Relaxed structures from a DFT study of an N dangling bond (backed by two Si and one Al) near the interface of Si3N4 on the polar faces of Al0.25Ga0.75N

They can include metastable forms and reference structures, such as a clean host or a free molecule. Learned potentials proposed many of the starting structures, and made any amorphous part.

A periodic cell (Al40Ga110H41N292Si100, charge -1), relaxed in HSE06:
583
Lattice="11.0371 11.4701 0 -11.9201 11.4701 0 -0.3003 -0.2072 23.7841" pbc="T T T"
H -4.184 10.318 0.02
H 7.297 10.322 0.015
N 0.039 6.633 0.532
N -1.722 12.672 0.472
N 9.756 12.673 0.472
N -0.403 18.103 0.531
N -2.305 4.411 0.677
N -2.747 15.881 0.675
N 0.751 3.524 0.834
N 2.123 8.902 0.842
N -0.916 9.683 0.826
N -7.174 11.077 0.77
N 4.306 11.077 0.765
N -4.929 13.451 0.801
N 6.55 13.453 0.8
N -8.089 14.186 0.83
N 3.389 14.186 0.829
N 0.309 14.994 0.833
N -5.831 16.498 0.761
N 5.648 16.499 0.764
N 1.681 20.372 0.846
N -1.357 21.154 0.826
N -3.173 7.374 0.919
N -6.235 8.043 0.915
N 5.244 8.043 0.91
N -3.615 18.845 0.916
N 3.1 5.808 0.958
N -4.008 10.422 1.007
N 7.471 10.423 1.002
N -10.284 11.888 0.957
N 1.194 11.887 0.954
N 2.658 17.278 0.962
Ga -3.176 13.969 1.242
Ga 8.302 13.97 1.243
Ga -1.338 7.859 1.333
Al -2.227 10.971 1.319
Al 9.251 10.972 1.317
Ga -1.78 19.33 1.332
Al 0.405 1.681 1.355
Ga -0.526 4.875 1.393
Ga -3.645 5.575 1.441
Ga 1.788 7.052 1.372
Al 0.838 10.191 1.422
Ga -5.383 11.745 1.423
Ga 6.096 11.746 1.419
Ga -8.557 12.366 1.435
Ga 2.922 12.364 1.431
Al -0.036 13.15 1.354
Ga -6.234 14.663 1.395
Ga 5.245 14.663 1.396
Ga -0.969 16.344 1.391
Ga -4.087 17.046 1.439
Ga 1.345 18.522 1.373
Al 0.396 21.662 1.424
Ga 2.579 4.097 1.456
Al 4.763 6.27 1.451
Ga -4.491 8.632 1.546
Ga 6.987 8.634 1.54
Ga -7.578 9.331 1.496
Ga 3.9 9.331 1.492
Ga 2.137 15.566 1.456
Al 4.322 17.739 1.454
N -2.251 10.938 3.235
N 9.228 10.939 3.234
N 0.358 1.759 3.271
N -2.686 2.517 3.251
N -0.514 4.849 3.306
N -1.376 7.842 3.293
N 0.861 10.077 3.328
N -0.083 13.228 3.27
N -3.128 13.987 3.25
N -0.956 16.318 3.304
N -1.818 19.313 3.291
N 0.42 21.547 3.33
N 2.575 4.056 3.402
N -3.653 5.549 3.365
N -6.652 6.33 3.374
N 4.826 6.33 3.37
N 1.733 7.114 3.367
N 6.949 8.615 3.447
N -7.581 9.322 3.421
N 3.897 9.323 3.416
N -5.394 11.676 3.37
N 6.085 11.676 3.366
N -8.426 12.427 3.381
N 3.052 12.426 3.378
N -6.259 14.793 3.354
N 5.219 14.793 3.355
N 2.133 15.526 3.402
N -4.095 17.019 3.362
N 1.291 18.584 3.37
N -4.53 8.614 3.452
Ga -1.38 1.244 3.941
Al 3.041 5.831 3.92
Ga -0.931 9.648 3.933
Ga -10.234 11.919 3.917
Ga 1.247 11.918 3.917
Ga -1.822 12.714 3.941
Ga -4.922 13.485 3.927
Ga 6.556 13.484 3.927
Ga -2.718 15.758 3.949
Al 2.599 17.3 3.92
Ga -1.374 21.119 3.931
Ga 0.803 3.523 3.966
Ga -2.275 4.288 3.951
Ga -0.032 6.609 3.994
Ga -3.147 7.343 3.979
Al -6.263 8.079 4.016
Al 5.216 8.08 4.011
Al 2.14 8.855 3.997
Ga -4.025 10.436 3.971
Ga 7.452 10.437 3.969
Ga -7.134 11.145 4.036
Ga 4.345 11.144 4.033
Ga -8.017 14.228 3.989
Ga 3.461 14.225 3.988
Ga 0.361 14.992 3.964
Al -5.832 16.528 3.973
Al 5.647 16.526 3.974
Ga -0.476 18.079 3.992
Ga -3.59 18.814 3.976
Al 1.697 20.325 3.998
N 3 5.844 5.845
N 2.558 17.313 5.846
N -1.38 1.228 5.892
N 0.776 3.546 5.919
N -2.225 4.301 5.899
N -0.029 6.559 5.941
N -3.142 7.36 5.914
N -6.285 8.129 5.894
N 5.193 8.13 5.887
N -9.314 8.852 5.898
N 2.165 8.852 5.894
N -0.942 9.651 5.881
N -4.055 10.455 5.921
N 7.423 10.457 5.918
N -10.226 11.932 5.89
N 1.255 11.931 5.888
N -1.822 12.697 5.892
N -4.932 13.428 5.898
N 6.547 13.428 5.899
N -8.025 14.222 5.928
N 3.454 14.219 5.928
N 0.333 15.014 5.917
N -2.668 15.77 5.897
N -5.813 16.513 5.856
N 5.667 16.513 5.858
N -0.473 18.029 5.94
N -3.585 18.831 5.909
N -1.385 21.122 5.881
N -7.109 11.13 5.985
N 4.37 11.13 5.98
Ga -2.716 2.499 6.513
Ga 2.571 4.055 6.526
Al -0.494 4.803 6.527
Ga -3.604 5.558 6.5
Ga -6.705 6.319 6.516
Ga 4.774 6.323 6.517
Al 1.725 7.096 6.496
Ga -1.363 7.874 6.537
Ga -4.501 8.644 6.507
Ga 6.974 8.645 6.505
Al -7.583 9.364 6.525
Al 3.896 9.365 6.524
Ga -10.648 10.147 6.548
Ga -2.265 10.916 6.545
Ga 9.21 10.917 6.545
Al -5.371 11.684 6.532
Al 6.105 11.682 6.535
Ga -3.158 13.969 6.513
Ga -6.251 14.73 6.533
Ga 5.227 14.728 6.533
Ga 2.129 15.52 6.522
Al -0.937 16.271 6.523
Ga -4.047 17.029 6.497
Al 1.281 18.563 6.491
Ga -1.809 19.344 6.535
Ga 0.386 1.74 6.559
Ga 0.835 10.145 6.552
Ga -8.467 12.436 6.565
Ga 3.014 12.432 6.569
Ga -0.054 13.206 6.557
N -0.485 4.792 8.42
N -3.651 5.553 8.434
N 1.731 7.097 8.382
N -4.532 8.625 8.449
N 6.946 8.627 8.443
N -7.556 9.328 8.413
N 3.924 9.329 8.405
N -5.382 11.686 8.435
N 6.093 11.685 8.436
N -0.929 16.26 8.417
N -4.092 17.023 8.429
N 1.285 18.564 8.38
N 0.418 1.702 8.527
N -2.72 2.503 8.452
N 2.614 4.011 8.484
N -6.652 6.314 8.474
N 4.828 6.317 8.47
N -1.371 7.91 8.475
N -10.633 10.19 8.519
N 0.848 10.19 8.517
N -2.266 10.913 8.494
N 9.212 10.915 8.493
N -8.496 12.471 8.525
N 2.984 12.468 8.526
N -0.024 13.17 8.524
N -3.163 13.971 8.452
N -6.289 14.753 8.487
N 5.189 14.755 8.488
N 2.171 15.476 8.481
N -1.815 19.381 8.473
Ga -2.276 4.31 9.032
Ga -0.03 6.606 9.034
Ga -3.161 7.358 9.02
Al -6.255 8.088 9.03
Al 5.22 8.094 9.04
Ga -2.723 15.781 9.03
Ga -0.482 18.073 9.027
Ga -3.611 18.831 9.019
Ga -1.391 1.236 9.111
Ga 0.847 3.519 9.136
Al -5.371 5.031 9.053
Ga 3.027 5.821 9.104
Ga -9.325 8.856 9.11
Ga 2.164 8.86 9.129
Ga -4.05 10.408 9.087
Ga 7.425 10.407 9.089
Ga -7.167 11.134 9.066
Ga 4.308 11.12 9.086
Ga -1.831 12.704 9.109
Ga -4.939 13.47 9.093
Ga 6.539 13.468 9.091
Al -8.022 14.23 9.106
Al 3.457 14.223 9.106
Ga 0.402 14.984 9.131
Al -5.816 16.506 9.052
Ga 2.58 17.283 9.092
Ga -0.914 9.693 9.196
Al -10.203 11.924 9.167
Al 1.278 11.921 9.171
Ga -1.363 21.163 9.193
N -5.351 5 10.945
N -3.135 7.379 10.927
N -6.268 8.083 10.917
N 5.217 8.087 10.911
N -5.791 16.464 10.935
N -0.461 18.111 10.948
N -3.579 18.85 10.923
N -2.28 4.313 10.954
N 2.972 5.844 11.046
N -0.01 6.644 10.953
N -4.048 10.408 11.048
N 7.433 10.412 11.046
N -7.212 11.045 11.005
N 4.263 11.034 11.018
N -8.016 14.232 11.003
N 3.462 14.233 11.003
N -2.724 15.78 10.951
N 2.522 17.311 11.038
N -1.409 1.296 11.052
N 0.824 3.498 11.131
N -9.302 8.805 11.077
N 2.178 8.813 11.073
N -10.234 11.92 11.086
N 1.243 11.923 11.086
N -1.852 12.763 11.05
N -4.882 13.447 11.062
N 6.599 13.455 11.054
N 0.379 14.967 11.125
N -0.923 9.753 11.208
N -1.364 21.224 11.21
Ga -0.505 4.872 11.532
Ga -0.954 16.334 11.525
Al 0.355 1.711 11.646
Al -2.693 2.578 11.579
Ga -3.617 5.617 11.583
Ga -6.697 6.269 11.559
Ga 4.788 6.284 11.59
Ga -1.374 7.899 11.608
Ga -4.494 8.592 11.566
Ga 6.972 8.594 11.574
Al -7.553 9.263 11.601
Ga -5.454 11.636 11.595
Ga 6.017 11.635 11.586
Al -0.084 13.175 11.644
Al -3.132 14.046 11.576
Ga -6.25 14.702 11.629
Ga 5.228 14.694 11.63
Ga -4.068 17.088 11.582
Ga -1.831 19.368 11.606
Al 1.685 7.085 11.702
Al 3.931 9.238 11.719
Ga -8.446 12.437 11.704
Ga 3.037 12.421 11.714
Al 1.224 18.54 11.676
Ga 2.612 4.067 11.789
Ga -2.343 11.022 11.753
Ga 9.126 11.028 11.76
Ga 2.165 15.522 11.781
Ga -10.54 10.117 11.864
Ga 0.953 10.111 11.877
H 0.243 1.505 13.224
H -0.208 12.986 13.224
H -8.225 12.574 13.286
H 3.243 12.602 13.29
N -2.539 2.943 13.386
N -5.819 11.483 13.429
N 5.687 11.552 13.414
N -2.974 14.408 13.383
N -0.692 5.201 13.455
N -3.411 5.761 13.499
N 5.117 6.037 13.457
N -6.475 6.104 13.457
N -1.506 7.813 13.498
N -4.509 8.274 13.454
N 6.957 8.273 13.452
N 3.997 8.521 13.478
N -1.12 16.665 13.452
N -3.83 17.231 13.487
N 0.939 18.628 13.548
N -1.945 19.281 13.496
N 1.367 7.162 13.558
N -7.43 8.687 13.555
N 2.967 4.278 13.664
N -6.344 14.577 13.739
N 5.133 14.619 13.739
N 2.505 15.752 13.659
N -9.91 9.833 13.815
N 1.559 9.829 13.796
N -2.895 11.467 13.807
N 8.582 11.478 13.808
H -0.022 4.543 13.877
Si -2.328 4.563 13.93
H -7.224 9.62 13.944
H -5.373 14.836 13.944
H 6.102 14.881 13.947
Si -2.765 16.03 13.925
H -0.452 16.005 13.875
Si -3.094 7.404 14.008
Si -5.999 7.613 14.042
Si 5.409 7.635 14.012
Si -3.553 18.877 14
Si -0.219 6.85 14.116
Si -0.671 18.311 14.111
Si -7.344 16.112 14.217
Si 4.105 16.122 14.218
H 0.457 2.656 14.304
Si 2.454 8.351 14.262
H 0.011 14.119 14.306
Si 1.932 19.816 14.313
H -2.152 10.977 14.358
H 9.317 10.985 14.362
Si -4.516 11.185 14.49
Si 6.954 11.195 14.485
Si -6.299 12.815 14.458
Si 5.19 12.836 14.464
Si -3.072 13.189 14.566
Si 8.4 13.197 14.574
N 0.562 3.395 15.007
N 0.114 14.86 15.01
Si 2.183 3.912 15.125
Si -10.581 10.605 15.111
Si 0.902 10.595 15.096
Si 1.731 15.378 15.125
N -4.648 12.848 15.156
N 6.833 12.865 15.181
N -10.389 12.275 15.384
N 1.089 12.272 15.377
N -0.806 10.654 15.527
N -1.245 22.126 15.531
N -2.273 4.315 15.598
N -2.716 15.782 15.593
N 5.671 7.654 15.739
N -3.026 7.847 15.718
N -8.551 14.214 15.714
N 2.922 14.222 15.712
N -3.47 19.318 15.71
N -1.369 1.842 15.766
N -5.799 7.655 15.754
N -4.891 10.177 15.793
N 6.592 10.186 15.787
N -7.257 11.943 15.772
N 4.229 11.972 15.773
N -1.814 13.306 15.766
N -0.4 6.784 15.87
N -0.838 18.26 15.865
Si -0.855 3.463 16.022
N -8.677 8.05 16.005
N 2.799 8.042 16.008
Si -1.303 14.928 16.023
N -7.216 16.3 15.955
N 4.253 16.312 15.951
Si -0.092 0.812 16.136
Si -0.529 12.277 16.13
Si -8.893 12.654 16.146
Si 2.588 12.654 16.135
H -2.433 5.106 16.203
H -2.882 16.575 16.197
N 1.946 5.252 16.259
Si -4.451 8.586 16.293
Si 7.011 8.584 16.27
N 1.497 16.728 16.254
Si -1.68 7.579 16.748
Si -7.114 7.933 16.746
Si 4.364 7.941 16.73
N 1.278 10.026 16.743
Si -2.13 19.053 16.741
N -10.2 10.022 16.75
Si -6.211 10.867 16.777
Si 5.261 10.868 16.758
Si -7.39 14.818 16.847
Si 4.087 14.819 16.845
H -5.512 13.524 16.929
H 5.967 13.534 16.927
Si 0.491 5.757 17.002
Si 0.04 17.225 17.002
Si 3.443 5.403 17.054
Si -0.368 10.198 17.142
Si 2.989 16.868 17.057
Si -0.814 21.67 17.148
Si -8.974 9.163 17.446
Si 2.505 9.157 17.423
N -7.242 9.578 17.379
N 4.235 9.588 17.376
N -0.413 4.218 17.468
N -0.858 15.687 17.467
N -6.236 13.829 17.584
N 5.249 13.846 17.587
H -4.676 6.054 17.704
H -5.116 17.521 17.692
N -1.186 8.917 17.785
N -9.328 12.828 17.793
N 2.152 12.831 17.785
N -1.629 20.385 17.785
N -0.146 0.315 17.86
N -2.084 6.433 17.948
N -0.589 11.784 17.858
N -2.524 17.903 17.941
N 4.056 6.71 17.952
N -4.405 8.769 18.009
N 7.071 8.769 17.995
N -5.08 11.591 18.035
N 6.398 11.596 18.028
N 3.601 18.178 17.953
N 3.495 4.013 18.067
N 3.048 15.483 18.065
H -9.89 12.094 18.193
H 1.601 12.089 18.185
N 0.597 6.748 18.441
N 0.156 18.22 18.438
H -3.179 13.616 18.527
H 8.311 13.614 18.5
Si -3.996 17.466 18.646
Si -3.553 5.996 18.655
Si -4.115 10.361 18.731
Si 7.359 10.361 18.717
Si -9.249 14.207 18.796
Si 2.226 14.204 18.794
Si -1.419 3.895 18.902
Si -1.862 15.364 18.903
N -1.832 2.212 18.976
Si -6.018 12.753 19.01
Si 5.466 12.752 19.004
N -2.273 13.682 18.979
N -3.127 4.432 19.202
Si -0.914 6.516 19.228
N -9.373 8.848 19.185
N 2.105 8.848 19.177
N -3.569 15.903 19.198
Si -1.358 17.988 19.223
Si -1.12 0.686 19.272
N 8.97 10.675 19.349
Si -1.557 12.156 19.27
N -2.506 10.675 19.354
Si -1.372 9.3 19.483
Si -1.819 20.771 19.482
Si -4.983 8.127 19.571
Si 6.494 8.129 19.556
Si 4.268 6.287 19.664
Si 3.824 17.752 19.671
N 1.298 3.035 19.825
Si 1.6 7.271 19.78
N -6.943 11.41 19.814
N 4.538 11.416 19.812
N 0.849 14.504 19.821
Si 1.155 18.738 19.784
N -0.552 4.981 19.934
N -0.994 16.454 19.931
N -8.113 13.77 19.986
N 3.356 13.776 19.992
N -6.5 16.38 20.032
N 4.976 16.382 20.031
N 2.558 5.866 20.125
N -3.986 6.864 20.106
N -6.59 7.929 20.122
N 4.891 7.931 20.122
N 2.114 17.335 20.127
N -4.428 18.336 20.096
N -1.586 7.779 20.17
N -4.843 9.755 20.172
N 6.637 9.756 20.162
N -5.528 13.958 20.226
N 5.947 13.958 20.227
N -2.028 19.248 20.168
Si -4.378 4.056 20.294
Si -4.821 15.53 20.292
N -0.028 9.892 20.434
Si -9.765 10.065 20.422
Si 1.718 10.065 20.413
N -9.785 11.791 20.362
N 1.695 11.792 20.357
N -0.473 21.362 20.434
Si 1.124 4.665 20.465
Si 0.677 16.131 20.464
Si 4.782 9.746 20.644
Si -7.03 14.842 20.612
Si 4.447 14.842 20.612
Si -6.699 9.744 20.652
Si -8.153 12.206 20.655
Si 3.327 12.209 20.652
Si 1.125 1.604 20.903
Si 0.684 13.072 20.902
H -0.83 22.175 20.949
N -0.493 0.939 20.996
H -0.385 10.703 20.952
N -0.934 12.407 20.997
Si -2.789 7.378 21.319
H 0.147 8.225 21.349
Si -3.235 18.847 21.314
H -0.299 19.694 21.347
N 0.692 7.365 21.399
N 0.249 18.836 21.399
N -8.342 9.891 21.519
N 3.14 9.893 21.513
Si -4.219 10.092 21.768
Si 7.259 10.092 21.759
N -4.134 4.324 22.034
N -3.548 11.746 22.022
N 7.932 11.746 22.018
N -4.575 15.795 22.033
N 0.77 4.83 22.181
N -1.937 6.032 22.214
N -3.282 8.744 22.179
N 8.197 8.744 22.173
N 5.531 10.152 22.249
N 0.326 16.3 22.18
N -2.381 17.502 22.211
N -5.95 10.15 22.255
H -4.353 12.296 22.339
H 7.125 12.295 22.333
N -7.856 12.411 22.333
N 3.622 12.412 22.331
N -7.415 15.115 22.269
N 4.065 15.117 22.27
Si -1.669 1.256 22.373
N 1.664 2.298 22.394
N -1.373 3.035 22.383
H -6.016 6.141 22.395
H 5.462 6.141 22.393
Si -2.109 12.725 22.373
N 1.223 13.769 22.392
N -1.815 14.505 22.382
Si -0.17 6.241 22.49
Si -0.614 17.71 22.489
Si -2.524 4.407 22.687
Si -2.966 15.877 22.686
Si -7.43 10.829 22.804
Si 4.051 10.829 22.798
Si -6.16 16.221 22.79
Si 5.32 16.221 22.792
Si 0.366 3.351 22.894
Si -8.502 13.884 22.893
Si 2.977 13.884 22.891
Si -0.076 14.82 22.893
H 1.89 8.683 23.607
H -1.264 9.458 23.588
H 1.45 20.154 23.61
H -1.705 20.93 23.588
H -3.527 7.332 23.694
H -6.505 7.887 23.68
H 4.973 7.887 23.675
H -3.967 18.802 23.69
